Relaxed crystal structures

NiRu2Al3 (Cmmm), relaxed in r2SCAN:
{"group": "Cmmm", "cell": {"a": 4.103, "b": 12.353, "c": 3.021}, "sites": [["Ni", "2a", 0, 0, 0], ["Ru", "4i", 0, 0.3394, 0], ["Al", "2c", 0.5, 0, 0.5], ["Al", "4j", 0, 0.1683, 0.5]]}

PaMg2Rh3 (Cmmm), relaxed in r2SCAN:
{"group": "Cmmm", "cell": {"a": 4.49, "b": 12.852, "c": 3.519}, "sites": [["Pa", "2a", 0, 0, 0], ["Mg", "4i", 0, 0.322, 0], ["Rh", "2c", 0.5, 0, 0.5], ["Rh", "4j", 0, 0.1566, 0.5]]}
